Relaxed structures from a DFT study of CH3CC adsorbed on Si-terminated MnP-type RhSi(011) (axes b < a < c)

They can include metastable forms and reference structures, such as a clean host or a free molecule. Learned potentials proposed many of the starting structures, and made any amorphous part.

A slab (C3H3Rh48Si48), relaxed in rev-vdW-DF2 with the first 48 atoms held:
102
Lattice="13.2151 0 0 -5.5688 11.9845 0 0 0 25" pbc="T T F"
Si 12.645 1.027 6
Si 5.431 1.414 6
Si 7.949 4.023 6
Si 0.735 4.41 6
Si 3.253 7.019 6
Si 9.255 7.406 6
Si -1.443 10.016 6
Si 4.559 10.403 6
Rh 10.353 0.718 6.726
Rh 1.421 2.201 6.726
Rh 5.657 3.714 6.726
Rh 9.94 5.197 6.726
Rh 0.961 6.71 6.726
Rh 5.244 8.194 6.726
Rh -3.735 9.707 6.726
Rh 0.548 11.19 6.726
Rh 3.475 0.243 6.992
Rh 7.711 1.756 6.992
Rh -1.221 3.239 6.992
Rh 3.015 4.752 6.992
Rh 7.298 6.235 6.992
Rh -1.681 7.748 6.992
Rh 2.602 9.231 6.992
Rh 6.838 10.744 6.992
Si 3.701 2.543 7.718
Si 9.702 2.93 7.718
Si -0.995 5.539 7.718
Si 5.006 5.926 7.718
Si 7.524 8.535 7.718
Si 0.31 8.922 7.718
Si 2.828 11.531 7.718
Si -4.386 11.918 7.718
Si 0.161 2.173 8.795
Si 6.162 2.559 8.795
Si 8.68 5.169 8.795
Si 1.466 5.556 8.795
Si 3.984 8.165 8.795
Si -3.23 8.552 8.795
Si -0.712 11.161 8.795
Si 5.289 11.548 8.795
Rh 6.848 0.35 9.521
Rh 11.084 1.863 9.521
Rh 2.152 3.346 9.521
Rh 6.388 4.859 9.521
Rh -2.544 6.343 9.521
Rh 1.692 7.856 9.521
Rh 5.975 9.339 9.521
Rh -3.004 10.852 9.521
Rh 4.224 1.394 9.729
Rh 8.441 2.919 9.734
Rh -0.472 4.392 9.731
Rh -0.953 8.913 9.735
Rh 3.355 10.382 9.734
Rh 7.567 11.914 9.74
Rh 3.757 5.928 9.75
Rh 8.061 7.411 9.756
Si 9.126 0.704 10.475
Si 1.944 1.077 10.467
Si 4.43 3.701 10.482
Si 10.451 4.078 10.473
Si -0.277 6.703 10.485
Si 5.771 7.075 10.482
Si 8.262 9.718 10.477
Si 1.06 10.068 10.478
Si 11.706 0.769 11.648
Si 5.617 0.448 11.658
Si 0.924 3.464 11.666
Si 7.002 3.763 11.659
Si 9.428 6.443 11.668
Si 2.285 6.771 11.655
Si 4.784 9.405 11.683
Si -2.436 9.784 11.678
Rh -1.379 3.147 12.246
Rh 6.855 10.545 12.23
Rh 3.324 0.16 12.251
Rh 7.714 1.559 12.26
Rh 3.015 4.567 12.264
Rh 7.119 6.114 12.253
Rh -1.704 7.571 12.268
Rh 2.447 9.139 12.255
Rh 0.712 1.153 12.458
Rh 5.012 2.618 12.496
Rh 9.237 4.14 12.49
Rh 0.305 5.632 12.505
Rh 4.511 7.126 12.488
Rh 8.78 8.595 12.505
Rh -0.17 10.141 12.486
Rh 4.148 11.597 12.482
Si 9.942 1.925 13.031
Si 2.704 2.325 13.044
Si -1.993 5.326 13.04
Si 0.535 7.941 13.04
Si 1.839 11.309 13.032
Si 5.245 4.903 13.072
Si -4.096 11.012 13.239
Si 6.433 8.115 13.328
C 7.377 9.473 14.003
C 8.649 9.756 14.53
H -2.848 9.153 15.663
C -3.943 9.182 15.759
H 8.899 8.165 15.957
H -4.185 9.813 16.632

A slab (C3H3Rh48Si48), relaxed in rev-vdW-DF2 with the first 48 atoms held:
102
Lattice="13.2151 0 0 -5.5688 11.9845 0 0 0 25" pbc="T T F"
Si 12.645 1.027 6
Si 5.431 1.414 6
Si 7.949 4.023 6
Si 0.735 4.41 6
Si 3.253 7.019 6
Si 9.255 7.406 6
Si -1.443 10.016 6
Si 4.559 10.403 6
Rh 10.353 0.718 6.726
Rh 1.421 2.201 6.726
Rh 5.657 3.714 6.726
Rh 9.94 5.197 6.726
Rh 0.961 6.71 6.726
Rh 5.244 8.194 6.726
Rh -3.735 9.707 6.726
Rh 0.548 11.19 6.726
Rh 3.475 0.243 6.992
Rh 7.711 1.756 6.992
Rh -1.221 3.239 6.992
Rh 3.015 4.752 6.992
Rh 7.298 6.235 6.992
Rh -1.681 7.748 6.992
Rh 2.602 9.231 6.992
Rh 6.838 10.744 6.992
Si 3.701 2.543 7.718
Si 9.702 2.93 7.718
Si -0.995 5.539 7.718
Si 5.006 5.926 7.718
Si 7.524 8.535 7.718
Si 0.31 8.922 7.718
Si 2.828 11.531 7.718
Si -4.386 11.918 7.718
Si 0.161 2.173 8.795
Si 6.162 2.559 8.795
Si 8.68 5.169 8.795
Si 1.466 5.556 8.795
Si 3.984 8.165 8.795
Si -3.23 8.552 8.795
Si -0.712 11.161 8.795
Si 5.289 11.548 8.795
Rh 6.848 0.35 9.521
Rh 11.084 1.863 9.521
Rh 2.152 3.346 9.521
Rh 6.388 4.859 9.521
Rh -2.544 6.343 9.521
Rh 1.692 7.856 9.521
Rh 5.975 9.339 9.521
Rh -3.004 10.852 9.521
Rh 4.227 1.397 9.731
Rh 8.443 2.924 9.739
Rh -0.47 4.399 9.737
Rh 3.743 5.921 9.73
Rh 8.044 7.388 9.735
Rh -0.944 8.932 9.747
Rh 7.57 11.908 9.731
Rh 3.352 10.379 9.774
Si 9.11 0.727 10.47
Si 1.934 1.079 10.48
Si 4.428 3.706 10.478
Si 10.45 4.083 10.488
Si -0.268 6.711 10.478
Si 5.75 7.076 10.479
Si 8.244 9.698 10.48
Si 1.083 10.069 10.479
Si 5.656 0.441 11.68
Si 11.721 0.814 11.662
Si 0.925 3.445 11.656
Si 7.009 3.813 11.661
Si 9.429 6.452 11.667
Si 2.271 6.822 11.669
Si 4.726 9.45 11.659
Si -2.407 9.756 11.661
Rh 3.334 0.154 12.247
Rh -1.695 7.541 12.25
Rh 7.704 1.613 12.281
Rh -1.376 3.171 12.271
Rh 3.01 4.586 12.253
Rh 7.128 6.172 12.274
Rh 6.828 10.577 12.261
Rh 2.435 9.169 12.364
Rh -0.166 10.1 12.438
Rh 0.731 1.165 12.509
Rh 5.023 2.64 12.494
Rh 9.234 4.167 12.507
Rh 0.315 5.612 12.474
Rh 4.522 7.165 12.492
Rh 8.825 8.634 12.504
Rh 4.146 11.638 12.456
Si 2.729 2.341 13.029
Si 5.228 4.95 13.037
Si 6.519 8.345 13.043
Si -4.153 10.94 13.04
Si 9.953 1.954 13.051
Si -1.994 5.342 13.07
Si 0.458 7.833 13.262
Si 1.912 11.513 13.271
C 1.226 10.036 14.025
C 1.518 8.751 14.494
H 2.823 7.378 15.497
C 2.385 8.375 15.651
H 3.193 9.108 15.8
H 1.78 8.334 16.573

A slab (C3H3Rh48Si48), relaxed in rev-vdW-DF2 with the first 48 atoms held:
102
Lattice="13.2151 0 0 -5.5688 11.9845 0 0 0 25" pbc="T T F"
Si 12.645 1.027 6
Si 5.431 1.414 6
Si 7.949 4.023 6
Si 0.735 4.41 6
Si 3.253 7.019 6
Si 9.255 7.406 6
Si -1.443 10.016 6
Si 4.559 10.403 6
Rh 10.353 0.718 6.726
Rh 1.421 2.201 6.726
Rh 5.657 3.714 6.726
Rh 9.94 5.197 6.726
Rh 0.961 6.71 6.726
Rh 5.244 8.194 6.726
Rh -3.735 9.707 6.726
Rh 0.548 11.19 6.726
Rh 3.475 0.243 6.992
Rh 7.711 1.756 6.992
Rh -1.221 3.239 6.992
Rh 3.015 4.752 6.992
Rh 7.298 6.235 6.992
Rh -1.681 7.748 6.992
Rh 2.602 9.231 6.992
Rh 6.838 10.744 6.992
Si 3.701 2.543 7.718
Si 9.702 2.93 7.718
Si -0.995 5.539 7.718
Si 5.006 5.926 7.718
Si 7.524 8.535 7.718
Si 0.31 8.922 7.718
Si 2.828 11.531 7.718
Si -4.386 11.918 7.718
Si 0.161 2.173 8.795
Si 6.162 2.559 8.795
Si 8.68 5.169 8.795
Si 1.466 5.556 8.795
Si 3.984 8.165 8.795
Si -3.23 8.552 8.795
Si -0.712 11.161 8.795
Si 5.289 11.548 8.795
Rh 6.848 0.35 9.521
Rh 11.084 1.863 9.521
Rh 2.152 3.346 9.521
Rh 6.388 4.859 9.521
Rh -2.544 6.343 9.521
Rh 1.692 7.856 9.521
Rh 5.975 9.339 9.521
Rh -3.004 10.852 9.521
Rh 4.226 1.399 9.738
Rh 8.443 2.918 9.735
Rh -0.474 4.393 9.731
Rh 3.751 5.921 9.738
Rh 8.061 7.402 9.747
Rh -0.951 8.916 9.731
Rh 3.355 10.384 9.73
Rh 7.564 11.907 9.774
Si 9.127 0.705 10.479
Si 1.952 1.077 10.47
Si 4.432 3.708 10.488
Si 10.453 4.072 10.48
Si -0.272 6.703 10.48
Si 5.762 7.08 10.478
Si 8.238 9.72 10.48
Si 1.059 10.071 10.478
Si 5.636 0.472 11.661
Si 11.71 0.778 11.66
Si 0.931 3.481 11.662
Si 7.01 3.779 11.667
Si 9.425 6.421 11.662
Si 2.297 6.784 11.656
Si 4.793 9.428 11.67
Si -2.421 9.809 11.68
Rh 7.116 6.134 12.249
Rh -1.702 7.582 12.245
Rh 3.347 0.176 12.279
Rh 7.725 1.573 12.272
Rh -1.369 3.158 12.261
Rh 3.019 4.582 12.271
Rh 2.454 9.155 12.253
Rh 8.793 8.598 12.437
Rh 6.852 10.566 12.365
Rh 0.724 1.174 12.456
Rh 5.02 2.639 12.506
Rh 9.243 4.15 12.504
Rh 0.311 5.647 12.509
Rh 4.519 7.143 12.473
Rh -0.16 10.162 12.494
Rh 4.155 11.614 12.493
Si 9.952 1.938 13.043
Si -1.982 5.337 13.04
Si 0.536 7.955 13.029
Si 1.848 11.32 13.037
Si 2.711 2.358 13.051
Si 5.248 4.936 13.069
Si 6.474 8.209 13.26
Si -4.017 11.079 13.271
C 8.149 9.834 14.024
C 6.861 9.557 14.493
H 5.066 10.162 15.496
C 6.155 10.18 15.653
H 6.482 11.22 15.809
H 6.37 9.608 16.572

A slab (C3H3Rh48Si48), relaxed in rev-vdW-DF2 with the first 48 atoms held:
102
Lattice="13.2151 0 0 -5.5688 11.9845 0 0 0 25" pbc="T T F"
Si 12.645 1.027 6
Si 5.431 1.414 6
Si 7.949 4.023 6
Si 0.735 4.41 6
Si 3.253 7.019 6
Si 9.255 7.406 6
Si -1.443 10.016 6
Si 4.559 10.403 6
Rh 10.353 0.718 6.726
Rh 1.421 2.201 6.726
Rh 5.657 3.714 6.726
Rh 9.94 5.197 6.726
Rh 0.961 6.71 6.726
Rh 5.244 8.194 6.726
Rh -3.735 9.707 6.726
Rh 0.548 11.19 6.726
Rh 3.475 0.243 6.992
Rh 7.711 1.756 6.992
Rh -1.221 3.239 6.992
Rh 3.015 4.752 6.992
Rh 7.298 6.235 6.992
Rh -1.681 7.748 6.992
Rh 2.602 9.231 6.992
Rh 6.838 10.744 6.992
Si 3.701 2.543 7.718
Si 9.702 2.93 7.718
Si -0.995 5.539 7.718
Si 5.006 5.926 7.718
Si 7.524 8.535 7.718
Si 0.31 8.922 7.718
Si 2.828 11.531 7.718
Si -4.386 11.918 7.718
Si 0.161 2.173 8.795
Si 6.162 2.559 8.795
Si 8.68 5.169 8.795
Si 1.466 5.556 8.795
Si 3.984 8.165 8.795
Si -3.23 8.552 8.795
Si -0.712 11.161 8.795
Si 5.289 11.548 8.795
Rh 6.848 0.35 9.521
Rh 11.084 1.863 9.521
Rh 2.152 3.346 9.521
Rh 6.388 4.859 9.521
Rh -2.544 6.343 9.521
Rh 1.692 7.856 9.521
Rh 5.975 9.339 9.521
Rh -3.004 10.852 9.521
Rh 8.438 2.924 9.734
Rh -0.474 4.391 9.734
Rh 8.052 7.389 9.74
Rh -0.95 8.913 9.731
Rh 3.352 10.382 9.735
Rh 7.567 11.909 9.729
Rh 4.229 1.411 9.75
Rh 3.761 5.939 9.756
Si 9.12 0.71 10.478
Si 1.926 1.083 10.482
Si 4.42 3.72 10.482
Si 10.444 4.079 10.475
Si -0.27 6.702 10.473
Si 5.768 7.094 10.477
Si 8.241 9.708 10.467
Si 1.063 10.063 10.485
Si 9.417 6.446 11.649
Si 5.614 0.432 11.655
Si 11.691 0.79 11.658
Si 0.899 3.442 11.659
Si 6.95 3.808 11.684
Si 2.307 6.771 11.667
Si 4.768 9.405 11.677
Si -2.38 9.789 11.666
Rh 7.112 6.168 12.233
Rh -1.697 7.566 12.246
Rh 6.828 10.573 12.25
Rh 3.308 0.165 12.265
Rh 7.694 1.577 12.256
Rh -1.401 3.159 12.261
Rh 2.982 4.539 12.253
Rh 2.451 9.136 12.267
Rh 0.699 1.155 12.496
Rh 4.998 2.601 12.489
Rh 9.206 4.154 12.482
Rh 0.299 5.628 12.49
Rh 4.531 7.09 12.504
Rh 8.83 8.623 12.458
Rh -0.153 10.141 12.505
Rh 4.136 11.61 12.486
Si 9.918 1.939 13.032
Si -2.007 5.334 13.031
Si 0.538 7.928 13.04
Si -4.163 10.924 13.045
Si 1.844 11.322 13.04
Si 2.673 2.329 13.072
Si 6.58 8.418 13.238
Si 5.085 4.76 13.329
C 5.917 6.189 14.006
C 5.638 7.464 14.529
H 4.358 8.768 15.651
C 4.855 7.793 15.757
H 4.098 7.021 15.966
H 5.531 7.856 16.627

A slab (C3H3Rh48Si48), relaxed in rev-vdW-DF2 with the first 48 atoms held:
102
Lattice="13.2151 0 0 -5.5688 11.9845 0 0 0 25" pbc="T T F"
Si 12.645 1.027 6
Si 5.431 1.414 6
Si 7.949 4.023 6
Si 0.735 4.41 6
Si 3.253 7.019 6
Si 9.255 7.406 6
Si -1.443 10.016 6
Si 4.559 10.403 6
Rh 10.353 0.718 6.726
Rh 1.421 2.201 6.726
Rh 5.657 3.714 6.726
Rh 9.94 5.197 6.726
Rh 0.961 6.71 6.726
Rh 5.244 8.194 6.726
Rh -3.735 9.707 6.726
Rh 0.548 11.19 6.726
Rh 3.475 0.243 6.992
Rh 7.711 1.756 6.992
Rh -1.221 3.239 6.992
Rh 3.015 4.752 6.992
Rh 7.298 6.235 6.992
Rh -1.681 7.748 6.992
Rh 2.602 9.231 6.992
Rh 6.838 10.744 6.992
Si 3.701 2.543 7.718
Si 9.702 2.93 7.718
Si -0.995 5.539 7.718
Si 5.006 5.926 7.718
Si 7.524 8.535 7.718
Si 0.31 8.922 7.718
Si 2.828 11.531 7.718
Si -4.386 11.918 7.718
Si 0.161 2.173 8.795
Si 6.162 2.559 8.795
Si 8.68 5.169 8.795
Si 1.466 5.556 8.795
Si 3.984 8.165 8.795
Si -3.23 8.552 8.795
Si -0.712 11.161 8.795
Si 5.289 11.548 8.795
Rh 6.848 0.35 9.521
Rh 11.084 1.863 9.521
Rh 2.152 3.346 9.521
Rh 6.388 4.859 9.521
Rh -2.544 6.343 9.521
Rh 1.692 7.856 9.521
Rh 5.975 9.339 9.521
Rh -3.004 10.852 9.521
Rh 4.225 1.395 9.731
Rh 8.442 2.919 9.732
Rh -0.472 4.39 9.727
Rh 3.742 5.922 9.727
Rh 8.047 7.387 9.731
Rh -0.955 8.913 9.721
Rh 3.352 10.382 9.712
Rh 7.567 11.909 9.73
Si 9.123 0.703 10.486
Si 1.93 1.081 10.48
Si 4.428 3.709 10.474
Si 10.447 4.082 10.489
Si -0.261 6.711 10.482
Si 5.749 7.077 10.477
Si 8.249 9.697 10.479
Si 1.058 10.067 10.471
Si 5.622 0.453 11.675
Si 11.703 0.799 11.668
Si 0.915 3.453 11.66
Si 7.017 3.789 11.667
Si 9.448 6.46 11.669
Si 2.26 6.821 11.713
Si 4.74 9.463 11.656
Si -2.382 9.773 11.662
Rh 3.011 4.582 12.243
Rh -1.667 7.563 12.236
Rh 2.449 9.174 12.209
Rh 3.316 0.167 12.254
Rh 7.707 1.573 12.264
Rh -1.388 3.167 12.264
Rh 7.137 6.165 12.253
Rh 6.839 10.572 12.262
Rh 0.72 1.169 12.502
Rh 5.016 2.642 12.491
Rh 9.238 4.175 12.51
Rh 0.316 5.618 12.455
Rh 4.529 7.163 12.489
Rh 8.838 8.634 12.498
Rh -0.164 10.13 12.466
Rh 4.143 11.636 12.508
Si 9.932 1.955 13.045
Si 2.717 2.351 13.033
Si 5.235 4.953 13.024
Si 6.527 8.338 13.034
Si -4.147 10.939 13.039
Si -1.97 5.359 13.067
Si 1.833 11.299 13.061
Si 0.544 7.943 13.293
C 0.832 7.74 15.069
C 1.037 7.59 16.266
C 1.29 7.41 17.68
H 1.278 6.343 17.952
H 2.272 7.821 17.962
H 0.525 7.921 18.285
